Relaxed structures from a DFT study of an adlayer of Al(CH3) on Ir(111)

They can include metastable forms and reference structures, such as a clean host or a free molecule. Learned potentials proposed many of the starting structures, and made any amorphous part.

A slab (Al4C4H12Ir96), relaxed in rev-vdW-DF2 with the first 64 atoms held:
116
Lattice="10.9144 0 0 -5.4572 9.4522 0 0 0 30" pbc="T T F"
Ir 1.364 0.788 6
Ir 4.093 0.788 6
Ir 6.822 0.788 6
Ir 9.55 0.788 6
Ir 0 3.151 6
Ir 2.729 3.151 6
Ir 5.457 3.151 6
Ir 8.186 3.151 6
Ir -1.364 5.514 6
Ir 1.364 5.514 6
Ir 4.093 5.514 6
Ir 6.822 5.514 6
Ir -2.729 7.877 6
Ir 0 7.877 6
Ir 2.729 7.877 6
Ir 5.457 7.877 6
Ir 0 0 8.228
Ir 2.729 0 8.228
Ir 5.457 0 8.228
Ir 8.186 0 8.228
Ir -1.364 2.363 8.228
Ir 1.364 2.363 8.228
Ir 4.093 2.363 8.228
Ir 6.822 2.363 8.228
Ir -2.729 4.726 8.228
Ir 0 4.726 8.228
Ir 2.729 4.726 8.228
Ir 5.457 4.726 8.228
Ir -4.093 7.089 8.228
Ir -1.364 7.089 8.228
Ir 1.364 7.089 8.228
Ir 4.093 7.089 8.228
Ir 0 1.575 10.456
Ir 2.729 1.575 10.456
Ir 5.457 1.575 10.456
Ir 8.186 1.575 10.456
Ir -1.364 3.938 10.456
Ir 1.364 3.938 10.456
Ir 4.093 3.938 10.456
Ir 6.822 3.938 10.456
Ir -2.729 6.301 10.456
Ir 0 6.301 10.456
Ir 2.729 6.301 10.456
Ir 5.457 6.301 10.456
Ir -4.093 8.665 10.456
Ir -1.364 8.665 10.456
Ir 1.364 8.665 10.456
Ir 4.093 8.665 10.456
Ir 1.364 0.788 12.684
Ir 4.093 0.788 12.684
Ir 6.822 0.788 12.684
Ir 9.55 0.788 12.684
Ir 0 3.151 12.684
Ir 2.729 3.151 12.684
Ir 5.457 3.151 12.684
Ir 8.186 3.151 12.684
Ir -1.364 5.514 12.684
Ir 1.364 5.514 12.684
Ir 4.093 5.514 12.684
Ir 6.822 5.514 12.684
Ir -2.729 7.877 12.684
Ir 0 7.877 12.684
Ir 2.729 7.877 12.684
Ir 5.457 7.877 12.684
Ir 1.377 2.353 14.918
Ir 4.098 2.361 14.916
Ir 6.826 2.371 14.902
Ir 9.551 2.359 14.866
Ir -2.72 4.734 14.928
Ir -0.001 4.722 14.917
Ir 2.721 4.709 14.893
Ir 5.482 4.715 14.899
Ir -4.09 7.086 14.918
Ir -1.371 7.085 14.921
Ir 1.377 7.086 14.88
Ir 4.106 7.096 14.894
Ir -5.435 9.448 14.919
Ir -2.721 9.443 14.933
Ir -0.014 9.441 14.895
Ir 2.741 9.449 14.908
Ir 5.531 1.534 17.119
Ir -0.026 1.587 17.106
Ir 8.202 1.568 17.074
Ir -1.357 3.888 17.115
Ir 6.826 3.914 17.09
Ir 1.376 3.953 17.099
Ir 4.097 3.989 17.113
Ir 0.049 6.321 17.121
Ir 2.74 6.294 17.069
Ir 5.414 6.274 17.108
Ir -1.318 8.658 17.093
Ir 1.379 8.652 17.076
Ir 4.071 8.656 17.086
Ir 2.739 1.569 17.202
Ir -2.697 6.277 17.209
Ir -4.091 8.671 17.201
Al 4.221 2.416 19.046
Al 1.274 0.86 19.102
Al -1.237 5.436 19.077
Al 6.741 7.01 19.079
C 1.056 1.031 21.042
C 4.417 2.534 20.99
C -1.043 5.31 21.02
C 6.522 6.842 21.02
H 5.358 3.056 21.227
H 1.006 2.097 21.314
H -0.072 4.848 21.257
H 6.517 5.776 21.3
H 5.56 7.278 21.33
H 0.115 0.556 21.358
H 3.588 3.096 21.445
H 4.456 1.536 21.451
H -1.837 4.69 21.462
H -1.073 6.303 21.494
H 1.881 0.571 21.605
H -3.59 7.34 21.584

A slab (Al4C4H12Ir96), relaxed in rev-vdW-DF2 with the first 64 atoms held:
116
Lattice="10.9144 0 0 -5.4572 9.4522 0 0 0 30" pbc="T T F"
Ir 1.364 0.788 6
Ir 4.093 0.788 6
Ir 6.822 0.788 6
Ir 9.55 0.788 6
Ir 0 3.151 6
Ir 2.729 3.151 6
Ir 5.457 3.151 6
Ir 8.186 3.151 6
Ir -1.364 5.514 6
Ir 1.364 5.514 6
Ir 4.093 5.514 6
Ir 6.822 5.514 6
Ir -2.729 7.877 6
Ir 0 7.877 6
Ir 2.729 7.877 6
Ir 5.457 7.877 6
Ir 0 0 8.228
Ir 2.729 0 8.228
Ir 5.457 0 8.228
Ir 8.186 0 8.228
Ir -1.364 2.363 8.228
Ir 1.364 2.363 8.228
Ir 4.093 2.363 8.228
Ir 6.822 2.363 8.228
Ir -2.729 4.726 8.228
Ir 0 4.726 8.228
Ir 2.729 4.726 8.228
Ir 5.457 4.726 8.228
Ir -4.093 7.089 8.228
Ir -1.364 7.089 8.228
Ir 1.364 7.089 8.228
Ir 4.093 7.089 8.228
Ir 0 1.575 10.456
Ir 2.729 1.575 10.456
Ir 5.457 1.575 10.456
Ir 8.186 1.575 10.456
Ir -1.364 3.938 10.456
Ir 1.364 3.938 10.456
Ir 4.093 3.938 10.456
Ir 6.822 3.938 10.456
Ir -2.729 6.301 10.456
Ir 0 6.301 10.456
Ir 2.729 6.301 10.456
Ir 5.457 6.301 10.456
Ir -4.093 8.665 10.456
Ir -1.364 8.665 10.456
Ir 1.364 8.665 10.456
Ir 4.093 8.665 10.456
Ir 1.364 0.788 12.684
Ir 4.093 0.788 12.684
Ir 6.822 0.788 12.684
Ir 9.55 0.788 12.684
Ir 0 3.151 12.684
Ir 2.729 3.151 12.684
Ir 5.457 3.151 12.684
Ir 8.186 3.151 12.684
Ir -1.364 5.514 12.684
Ir 1.364 5.514 12.684
Ir 4.093 5.514 12.684
Ir 6.822 5.514 12.684
Ir -2.729 7.877 12.684
Ir 0 7.877 12.684
Ir 2.729 7.877 12.684
Ir 5.457 7.877 12.684
Ir 2.74 0.002 14.882
Ir 5.468 0.003 14.904
Ir -1.357 2.369 14.919
Ir 1.355 2.355 14.891
Ir 4.114 2.362 14.896
Ir 6.837 2.374 14.918
Ir 0.007 4.72 14.914
Ir 2.736 4.738 14.895
Ir 5.461 4.723 14.917
Ir 8.188 4.72 14.93
Ir -1.375 7.07 14.895
Ir 1.38 7.075 14.908
Ir 4.109 7.081 14.929
Ir 6.822 7.072 14.924
Ir 2.728 9.448 14.867
Ir 5.46 9.444 14.915
Ir 5.451 1.546 17.082
Ir 8.197 1.529 17.105
Ir 0.031 1.56 17.097
Ir 2.741 1.564 17.075
Ir 1.429 3.895 17.114
Ir 4.058 3.902 17.108
Ir -2.702 6.325 17.095
Ir 2.716 6.301 17.093
Ir 0.006 6.359 17.113
Ir -4.042 8.678 17.119
Ir -1.351 8.664 17.074
Ir 1.376 8.664 17.075
Ir 4.064 8.678 17.116
Ir -1.351 3.93 17.204
Ir 6.841 3.915 17.208
Ir 5.463 6.319 17.202
Al 0.13 4.783 19.047
Al 8.218 3.018 19.105
Al 5.363 4.674 19.079
Al 5.463 8.004 19.074
C 8.261 2.737 21.044
C 5.11 4.572 21.021
C 0.335 4.893 20.99
C 5.46 8.232 21.018
H 1.242 5.47 21.226
H 9.171 2.178 21.315
H 5.027 3.52 21.334
H 4.176 5.083 21.301
H 5.521 9.306 21.256
H 7.391 2.142 21.357
H 0.436 3.893 21.44
H -0.523 5.4 21.459
H 6.322 7.73 21.482
H 4.54 7.832 21.468
H 8.257 3.68 21.61
H 5.936 5.035 21.583

A slab (Al6C6H18Ir96), relaxed in rev-vdW-DF2 with the first 64 atoms held:
126
Lattice="10.9144 0 0 -5.4572 9.4522 0 0 0 30" pbc="T T F"
Ir 1.364 0.788 6
Ir 4.093 0.788 6
Ir 6.822 0.788 6
Ir 9.55 0.788 6
Ir 0 3.151 6
Ir 2.729 3.151 6
Ir 5.457 3.151 6
Ir 8.186 3.151 6
Ir -1.364 5.514 6
Ir 1.364 5.514 6
Ir 4.093 5.514 6
Ir 6.822 5.514 6
Ir -2.729 7.877 6
Ir 0 7.877 6
Ir 2.729 7.877 6
Ir 5.457 7.877 6
Ir 0 0 8.228
Ir 2.729 0 8.228
Ir 5.457 0 8.228
Ir 8.186 0 8.228
Ir -1.364 2.363 8.228
Ir 1.364 2.363 8.228
Ir 4.093 2.363 8.228
Ir 6.822 2.363 8.228
Ir -2.729 4.726 8.228
Ir 0 4.726 8.228
Ir 2.729 4.726 8.228
Ir 5.457 4.726 8.228
Ir -4.093 7.089 8.228
Ir -1.364 7.089 8.228
Ir 1.364 7.089 8.228
Ir 4.093 7.089 8.228
Ir 0 1.575 10.456
Ir 2.729 1.575 10.456
Ir 5.457 1.575 10.456
Ir 8.186 1.575 10.456
Ir -1.364 3.938 10.456
Ir 1.364 3.938 10.456
Ir 4.093 3.938 10.456
Ir 6.822 3.938 10.456
Ir -2.729 6.301 10.456
Ir 0 6.301 10.456
Ir 2.729 6.301 10.456
Ir 5.457 6.301 10.456
Ir -4.093 8.665 10.456
Ir -1.364 8.665 10.456
Ir 1.364 8.665 10.456
Ir 4.093 8.665 10.456
Ir 1.364 0.788 12.684
Ir 4.093 0.788 12.684
Ir 6.822 0.788 12.684
Ir 9.55 0.788 12.684
Ir 0 3.151 12.684
Ir 2.729 3.151 12.684
Ir 5.457 3.151 12.684
Ir 8.186 3.151 12.684
Ir -1.364 5.514 12.684
Ir 1.364 5.514 12.684
Ir 4.093 5.514 12.684
Ir 6.822 5.514 12.684
Ir -2.729 7.877 12.684
Ir 0 7.877 12.684
Ir 2.729 7.877 12.684
Ir 5.457 7.877 12.684
Ir 5.464 0.015 14.886
Ir 1.343 2.344 14.877
Ir 4.118 2.349 14.889
Ir -1.358 2.357 14.928
Ir 6.839 2.365 14.933
Ir -2.726 4.721 14.925
Ir 0.008 4.723 14.914
Ir 2.736 4.741 14.886
Ir 5.462 4.722 14.914
Ir -4.087 7.083 14.928
Ir -1.385 7.07 14.877
Ir 1.389 7.074 14.889
Ir 4.11 7.09 14.933
Ir -5.454 9.448 14.925
Ir -2.721 9.449 14.914
Ir 2.734 9.448 14.913
Ir 0.032 1.581 17.088
Ir 2.736 1.622 17.104
Ir 5.443 1.558 17.081
Ir 1.426 3.902 17.106
Ir 4.056 3.906 17.09
Ir -2.697 6.307 17.088
Ir 0.008 6.349 17.103
Ir 2.714 6.284 17.081
Ir -1.302 8.628 17.104
Ir 1.327 8.632 17.09
Ir 8.193 1.573 17.19
Ir -1.344 3.937 17.198
Ir 6.834 3.926 17.2
Ir 5.465 6.299 17.19
Ir -4.073 8.662 17.199
Ir 4.105 8.652 17.199
Al 2.882 0.068 19.038
Al 0.153 4.797 19.038
Al 8.217 3.153 19.131
Al 5.334 4.641 19.071
Al 5.487 7.88 19.131
Al 2.605 9.368 19.07
C 3.177 0.227 20.971
C 4.956 4.422 20.986
C 0.436 4.978 20.97
C 2.226 9.148 20.985
H 4.119 0.777 21.133
C 8.276 3.179 21.097
H 1.38 5.523 21.133
C 5.542 7.911 21.097
H 6.712 0.162 21.218
H 4.879 3.347 21.217
H 3.982 4.882 21.218
H 2.14 8.073 21.214
H 2.368 0.782 21.469
H 7.402 2.677 21.537
H 9.181 2.673 21.467
H 0.515 4.001 21.47
H 8.296 4.215 21.471
H -0.374 5.548 21.451
H 4.668 7.407 21.536
H 6.448 7.408 21.47
H -2.187 8.694 21.453
H 5.559 8.948 21.468
H 8.444 0.131 21.647
H 5.715 4.864 21.646

A slab (Al6C6H18Ir96), relaxed in rev-vdW-DF2 with the first 64 atoms held:
126
Lattice="10.9144 0 0 -5.4572 9.4522 0 0 0 30" pbc="T T F"
Ir 1.364 0.788 6
Ir 4.093 0.788 6
Ir 6.822 0.788 6
Ir 9.55 0.788 6
Ir 0 3.151 6
Ir 2.729 3.151 6
Ir 5.457 3.151 6
Ir 8.186 3.151 6
Ir -1.364 5.514 6
Ir 1.364 5.514 6
Ir 4.093 5.514 6
Ir 6.822 5.514 6
Ir -2.729 7.877 6
Ir 0 7.877 6
Ir 2.729 7.877 6
Ir 5.457 7.877 6
Ir 0 0 8.228
Ir 2.729 0 8.228
Ir 5.457 0 8.228
Ir 8.186 0 8.228
Ir -1.364 2.363 8.228
Ir 1.364 2.363 8.228
Ir 4.093 2.363 8.228
Ir 6.822 2.363 8.228
Ir -2.729 4.726 8.228
Ir 0 4.726 8.228
Ir 2.729 4.726 8.228
Ir 5.457 4.726 8.228
Ir -4.093 7.089 8.228
Ir -1.364 7.089 8.228
Ir 1.364 7.089 8.228
Ir 4.093 7.089 8.228
Ir 0 1.575 10.456
Ir 2.729 1.575 10.456
Ir 5.457 1.575 10.456
Ir 8.186 1.575 10.456
Ir -1.364 3.938 10.456
Ir 1.364 3.938 10.456
Ir 4.093 3.938 10.456
Ir 6.822 3.938 10.456
Ir -2.729 6.301 10.456
Ir 0 6.301 10.456
Ir 2.729 6.301 10.456
Ir 5.457 6.301 10.456
Ir -4.093 8.665 10.456
Ir -1.364 8.665 10.456
Ir 1.364 8.665 10.456
Ir 4.093 8.665 10.456
Ir 1.364 0.788 12.684
Ir 4.093 0.788 12.684
Ir 6.822 0.788 12.684
Ir 9.55 0.788 12.684
Ir 0 3.151 12.684
Ir 2.729 3.151 12.684
Ir 5.457 3.151 12.684
Ir 8.186 3.151 12.684
Ir -1.364 5.514 12.684
Ir 1.364 5.514 12.684
Ir 4.093 5.514 12.684
Ir 6.822 5.514 12.684
Ir -2.729 7.877 12.684
Ir 0 7.877 12.684
Ir 2.729 7.877 12.684
Ir 5.457 7.877 12.684
Ir 2.733 0.006 14.854
Ir 1.352 2.35 14.887
Ir -1.362 2.358 14.93
Ir 4.121 2.352 14.89
Ir 6.837 2.359 14.928
Ir -2.722 4.724 14.923
Ir 0.007 4.721 14.905
Ir 5.463 4.723 14.903
Ir 2.735 4.75 14.885
Ir -1.358 7.074 14.91
Ir 1.375 7.087 14.934
Ir 4.1 7.089 14.931
Ir 6.828 7.073 14.913
Ir 0.02 9.445 14.915
Ir 2.736 9.449 14.916
Ir 5.451 9.445 14.914
Ir 0.047 1.567 17.089
Ir 2.74 1.563 17.059
Ir 5.43 1.571 17.089
Ir 1.431 3.89 17.091
Ir 4.053 3.898 17.089
Ir -2.718 6.311 17.097
Ir 2.737 6.269 17.093
Ir -4.042 8.681 17.089
Ir -1.393 8.685 17.092
Ir 8.197 1.577 17.189
Ir -1.346 3.927 17.189
Ir 6.832 3.925 17.195
Ir 0.01 6.303 17.182
Ir 5.466 6.302 17.186
Ir 4.13 8.649 17.194
Ir 1.351 8.651 17.186
Al 8.202 3.173 19.127
Al 0.166 4.667 19.063
Al 5.323 4.664 19.066
Al -0.145 7.919 19.086
Al 5.626 7.918 19.09
Al 2.739 9.408 19.102
C 0.552 4.572 20.987
C 4.933 4.562 20.987
C -0.53 8.017 21.008
C 6.011 8.015 21.011
C 8.204 3.29 21.091
C 2.738 9.29 21.067
H 1.473 5.141 21.191
H 4.002 5.117 21.191
H -1.451 7.448 21.214
H -3.977 7.455 21.219
H 0.734 3.525 21.28
H 4.766 3.512 21.279
H -4.735 9.063 21.306
H -0.712 9.064 21.298
H 8.196 4.346 21.405
H 2.747 8.233 21.382
H 7.301 0.31 21.501
H 9.082 0.324 21.502
H 7.318 2.804 21.525
H 9.099 2.817 21.523
H -0.25 4.976 21.62
H 5.727 4.977 21.622
H 0.272 7.614 21.643
H 5.21 7.601 21.64

A slab (Al6C6H18Ir96), relaxed in rev-vdW-DF2 with the first 64 atoms held:
126
Lattice="10.9144 0 0 -5.4572 9.4522 0 0 0 30" pbc="T T F"
Ir 1.364 0.788 6
Ir 4.093 0.788 6
Ir 6.822 0.788 6
Ir 9.55 0.788 6
Ir 0 3.151 6
Ir 2.729 3.151 6
Ir 5.457 3.151 6
Ir 8.186 3.151 6
Ir -1.364 5.514 6
Ir 1.364 5.514 6
Ir 4.093 5.514 6
Ir 6.822 5.514 6
Ir -2.729 7.877 6
Ir 0 7.877 6
Ir 2.729 7.877 6
Ir 5.457 7.877 6
Ir 0 0 8.228
Ir 2.729 0 8.228
Ir 5.457 0 8.228
Ir 8.186 0 8.228
Ir -1.364 2.363 8.228
Ir 1.364 2.363 8.228
Ir 4.093 2.363 8.228
Ir 6.822 2.363 8.228
Ir -2.729 4.726 8.228
Ir 0 4.726 8.228
Ir 2.729 4.726 8.228
Ir 5.457 4.726 8.228
Ir -4.093 7.089 8.228
Ir -1.364 7.089 8.228
Ir 1.364 7.089 8.228
Ir 4.093 7.089 8.228
Ir 0 1.575 10.456
Ir 2.729 1.575 10.456
Ir 5.457 1.575 10.456
Ir 8.186 1.575 10.456
Ir -1.364 3.938 10.456
Ir 1.364 3.938 10.456
Ir 4.093 3.938 10.456
Ir 6.822 3.938 10.456
Ir -2.729 6.301 10.456
Ir 0 6.301 10.456
Ir 2.729 6.301 10.456
Ir 5.457 6.301 10.456
Ir -4.093 8.665 10.456
Ir -1.364 8.665 10.456
Ir 1.364 8.665 10.456
Ir 4.093 8.665 10.456
Ir 1.364 0.788 12.684
Ir 4.093 0.788 12.684
Ir 6.822 0.788 12.684
Ir 9.55 0.788 12.684
Ir 0 3.151 12.684
Ir 2.729 3.151 12.684
Ir 5.457 3.151 12.684
Ir 8.186 3.151 12.684
Ir -1.364 5.514 12.684
Ir 1.364 5.514 12.684
Ir 4.093 5.514 12.684
Ir 6.822 5.514 12.684
Ir -2.729 7.877 12.684
Ir 0 7.877 12.684
Ir 2.729 7.877 12.684
Ir 5.457 7.877 12.684
Ir 2.734 9.449 14.845
Ir 2.733 0.001 14.909
Ir 1.349 2.347 14.884
Ir 4.123 2.346 14.886
Ir -1.357 2.368 14.924
Ir 6.831 2.367 14.92
Ir -2.723 4.73 14.925
Ir 0.01 4.721 14.907
Ir 2.735 4.747 14.884
Ir 5.458 4.722 14.909
Ir -4.076 7.079 14.929
Ir -1.365 7.082 14.925
Ir 1.364 7.081 14.924
Ir 4.106 7.083 14.92
Ir -5.445 9.444 14.92
Ir 0.002 9.442 14.92
Ir 8.197 1.525 17.094
Ir 0.014 1.574 17.096
Ir 2.739 1.623 17.097
Ir 5.462 1.573 17.087
Ir 1.427 3.902 17.093
Ir 4.057 3.906 17.097
Ir -2.719 6.296 17.095
Ir 2.737 6.29 17.096
Ir 1.413 8.68 17.094
Ir 4.066 8.68 17.093
Ir -1.359 3.926 17.197
Ir 6.841 3.918 17.208
Ir 0.013 6.303 17.197
Ir 5.463 6.308 17.197
Ir -4.096 8.657 17.197
Ir -1.337 8.658 17.209
Al 2.738 0.125 19.073
Al 8.204 2.997 19.095
Al 0.137 4.647 19.069
Al 5.354 4.655 19.073
Al 0.142 7.938 19.095
Al 5.339 7.945 19.093
C 2.738 0.448 21.01
C 8.206 2.673 21.031
C 0.418 4.485 21.006
C 5.073 4.495 21.01
C 0.426 8.096 21.031
C 5.056 8.108 21.028
H 1.849 1.034 21.29
H 3.628 1.033 21.289
H 7.318 2.084 21.31
H 9.098 2.092 21.311
H 0.478 3.421 21.286
H 5.01 3.432 21.29
H 1.371 4.961 21.285
H 4.121 4.973 21.289
H 1.376 7.613 21.308
H 4.105 7.629 21.307
H 0.493 9.159 21.311
H 4.992 9.172 21.306
H 8.201 3.601 21.622
H -0.384 4.949 21.6
H 5.876 4.958 21.603
H -0.378 7.635 21.623
H 5.86 7.648 21.623
H -2.719 8.973 21.602

A slab (Al6C6H18Ir96), relaxed in rev-vdW-DF2 with the first 64 atoms held:
126
Lattice="10.9144 0 0 -5.4572 9.4522 0 0 0 30" pbc="T T F"
Ir 1.364 0.788 6
Ir 4.093 0.788 6
Ir 6.822 0.788 6
Ir 9.55 0.788 6
Ir 0 3.151 6
Ir 2.729 3.151 6
Ir 5.457 3.151 6
Ir 8.186 3.151 6
Ir -1.364 5.514 6
Ir 1.364 5.514 6
Ir 4.093 5.514 6
Ir 6.822 5.514 6
Ir -2.729 7.877 6
Ir 0 7.877 6
Ir 2.729 7.877 6
Ir 5.457 7.877 6
Ir 0 0 8.228
Ir 2.729 0 8.228
Ir 5.457 0 8.228
Ir 8.186 0 8.228
Ir -1.364 2.363 8.228
Ir 1.364 2.363 8.228
Ir 4.093 2.363 8.228
Ir 6.822 2.363 8.228
Ir -2.729 4.726 8.228
Ir 0 4.726 8.228
Ir 2.729 4.726 8.228
Ir 5.457 4.726 8.228
Ir -4.093 7.089 8.228
Ir -1.364 7.089 8.228
Ir 1.364 7.089 8.228
Ir 4.093 7.089 8.228
Ir 0 1.575 10.456
Ir 2.729 1.575 10.456
Ir 5.457 1.575 10.456
Ir 8.186 1.575 10.456
Ir -1.364 3.938 10.456
Ir 1.364 3.938 10.456
Ir 4.093 3.938 10.456
Ir 6.822 3.938 10.456
Ir -2.729 6.301 10.456
Ir 0 6.301 10.456
Ir 2.729 6.301 10.456
Ir 5.457 6.301 10.456
Ir -4.093 8.665 10.456
Ir -1.364 8.665 10.456
Ir 1.364 8.665 10.456
Ir 4.093 8.665 10.456
Ir 1.364 0.788 12.684
Ir 4.093 0.788 12.684
Ir 6.822 0.788 12.684
Ir 9.55 0.788 12.684
Ir 0 3.151 12.684
Ir 2.729 3.151 12.684
Ir 5.457 3.151 12.684
Ir 8.186 3.151 12.684
Ir -1.364 5.514 12.684
Ir 1.364 5.514 12.684
Ir 4.093 5.514 12.684
Ir 6.822 5.514 12.684
Ir -2.729 7.877 12.684
Ir 0 7.877 12.684
Ir 2.729 7.877 12.684
Ir 5.457 7.877 12.684
Ir 8.192 0.004 14.915
Ir 1.357 2.346 14.885
Ir 4.123 2.342 14.885
Ir 9.556 2.347 14.885
Ir 6.824 2.367 14.911
Ir -2.728 4.74 14.923
Ir 0.004 4.724 14.87
Ir 2.735 4.746 14.888
Ir 5.47 4.727 14.911
Ir -4.086 7.078 14.925
Ir -1.362 7.087 14.917
Ir 1.372 7.097 14.922
Ir 4.103 7.093 14.929
Ir -2.724 9.444 14.906
Ir 0.007 9.443 14.936
Ir 5.466 9.434 14.93
Ir 0.015 1.602 17.078
Ir 2.73 1.626 17.088
Ir 5.456 1.597 17.083
Ir 8.201 1.615 17.099
Ir -1.287 3.901 17.09
Ir 1.376 3.93 17.06
Ir 4.041 3.904 17.08
Ir -2.702 6.31 17.143
Ir 0.028 6.259 17.113
Ir 2.721 6.267 17.093
Ir 6.834 3.905 17.209
Ir 5.449 6.297 17.192
Ir -4.085 8.659 17.188
Ir -1.342 8.66 17.193
Ir 1.367 8.66 17.19
Ir 4.109 8.666 17.201
Al 2.758 0.137 19.067
Al 8.18 0.129 19.077
Al -2.527 4.629 19.054
Al 5.281 4.582 19.068
Al 0.014 7.766 19.097
Al 5.477 7.858 19.13
C 2.827 0.506 20.994
C 8.137 0.518 21.003
C 4.976 4.293 20.986
C -2.338 4.598 21.009
C 0.04 7.554 21.049
C 5.485 7.82 21.098
H 3.753 1.06 21.221
H 7.226 1.092 21.238
H 5.119 3.222 21.202
H 3.933 4.549 21.235
H 1.977 1.146 21.28
H 9.006 1.138 21.275
H -1.269 4.562 21.271
H 0.893 6.92 21.342
H 8.09 3.703 21.426
H -0.88 7.066 21.402
H -2.781 5.482 21.492
H 4.599 7.293 21.483
H 6.378 7.297 21.476
H 5.488 8.837 21.518
H 5.642 4.868 21.643
H 0.134 8.52 21.566
H -2.651 9.054 21.619
H 2.69 9.069 21.633

A slab (Al7C7H21Ir96), relaxed in rev-vdW-DF2 with the first 64 atoms held:
131
Lattice="10.9144 0 0 -5.4572 9.4522 0 0 0 30" pbc="T T F"
Ir 1.364 0.788 6
Ir 4.093 0.788 6
Ir 6.822 0.788 6
Ir 9.55 0.788 6
Ir 0 3.151 6
Ir 2.729 3.151 6
Ir 5.457 3.151 6
Ir 8.186 3.151 6
Ir -1.364 5.514 6
Ir 1.364 5.514 6
Ir 4.093 5.514 6
Ir 6.822 5.514 6
Ir -2.729 7.877 6
Ir 0 7.877 6
Ir 2.729 7.877 6
Ir 5.457 7.877 6
Ir 0 0 8.228
Ir 2.729 0 8.228
Ir 5.457 0 8.228
Ir 8.186 0 8.228
Ir -1.364 2.363 8.228
Ir 1.364 2.363 8.228
Ir 4.093 2.363 8.228
Ir 6.822 2.363 8.228
Ir -2.729 4.726 8.228
Ir 0 4.726 8.228
Ir 2.729 4.726 8.228
Ir 5.457 4.726 8.228
Ir -4.093 7.089 8.228
Ir -1.364 7.089 8.228
Ir 1.364 7.089 8.228
Ir 4.093 7.089 8.228
Ir 0 1.575 10.456
Ir 2.729 1.575 10.456
Ir 5.457 1.575 10.456
Ir 8.186 1.575 10.456
Ir -1.364 3.938 10.456
Ir 1.364 3.938 10.456
Ir 4.093 3.938 10.456
Ir 6.822 3.938 10.456
Ir -2.729 6.301 10.456
Ir 0 6.301 10.456
Ir 2.729 6.301 10.456
Ir 5.457 6.301 10.456
Ir -4.093 8.665 10.456
Ir -1.364 8.665 10.456
Ir 1.364 8.665 10.456
Ir 4.093 8.665 10.456
Ir 1.364 0.788 12.684
Ir 4.093 0.788 12.684
Ir 6.822 0.788 12.684
Ir 9.55 0.788 12.684
Ir 0 3.151 12.684
Ir 2.729 3.151 12.684
Ir 5.457 3.151 12.684
Ir 8.186 3.151 12.684
Ir -1.364 5.514 12.684
Ir 1.364 5.514 12.684
Ir 4.093 5.514 12.684
Ir 6.822 5.514 12.684
Ir -2.729 7.877 12.684
Ir 0 7.877 12.684
Ir 2.729 7.877 12.684
Ir 5.457 7.877 12.684
Ir 1.343 2.343 14.874
Ir 4.128 2.342 14.876
Ir -1.361 2.358 14.929
Ir 6.835 2.358 14.925
Ir -2.722 4.73 14.916
Ir 0.009 4.721 14.898
Ir 5.461 4.723 14.898
Ir 2.735 4.754 14.874
Ir -4.079 7.081 14.919
Ir -1.365 7.082 14.916
Ir 1.37 7.088 14.929
Ir 4.102 7.091 14.926
Ir 0.011 9.443 14.925
Ir 2.736 9.448 14.914
Ir 5.46 9.444 14.926
Ir -2.724 9.45 14.898
Ir 0.032 1.583 17.088
Ir 2.738 1.626 17.074
Ir 5.442 1.584 17.083
Ir 1.43 3.901 17.073
Ir 4.053 3.904 17.073
Ir -2.718 6.295 17.091
Ir 2.738 6.27 17.088
Ir 8.195 1.583 17.18
Ir -1.349 3.931 17.178
Ir 6.83 3.928 17.187
Ir 0.014 6.292 17.178
Ir 5.465 6.294 17.179
Ir -4.083 8.661 17.179
Ir -1.351 8.663 17.187
Ir 1.362 8.652 17.181
Ir 4.117 8.651 17.19
Al 2.74 0.167 19.057
Al 8.201 3.192 19.119
Al 0.17 4.628 19.053
Al 5.318 4.631 19.056
Al -0.028 7.843 19.119
Al 5.508 7.846 19.121
Al 2.738 9.447 19.099
C 2.749 0.656 20.96
C 0.594 4.381 20.956
C 4.9 4.375 20.959
C 8.181 0.005 21.069
C 8.206 3.379 21.079
C -0.188 7.745 21.079
C 5.66 7.755 21.083
H 1.866 1.279 21.174
H 3.642 1.267 21.166
H 0.683 3.302 21.164
H 4.82 3.295 21.163
H 1.573 4.84 21.166
H 3.917 4.824 21.175
H 8.207 4.45 21.345
H -1.115 7.209 21.345
H 6.583 7.221 21.358
H 7.29 0.521 21.456
H 9.068 0.519 21.469
H 7.317 2.921 21.535
H 9.096 2.92 21.531
H 0.655 7.203 21.531
H 4.813 7.216 21.53
H 2.72 8.432 21.47
H -0.234 8.744 21.535
H 5.703 8.757 21.534
H -0.146 4.807 21.646
H 5.638 4.804 21.649
H -2.711 9.253 21.648
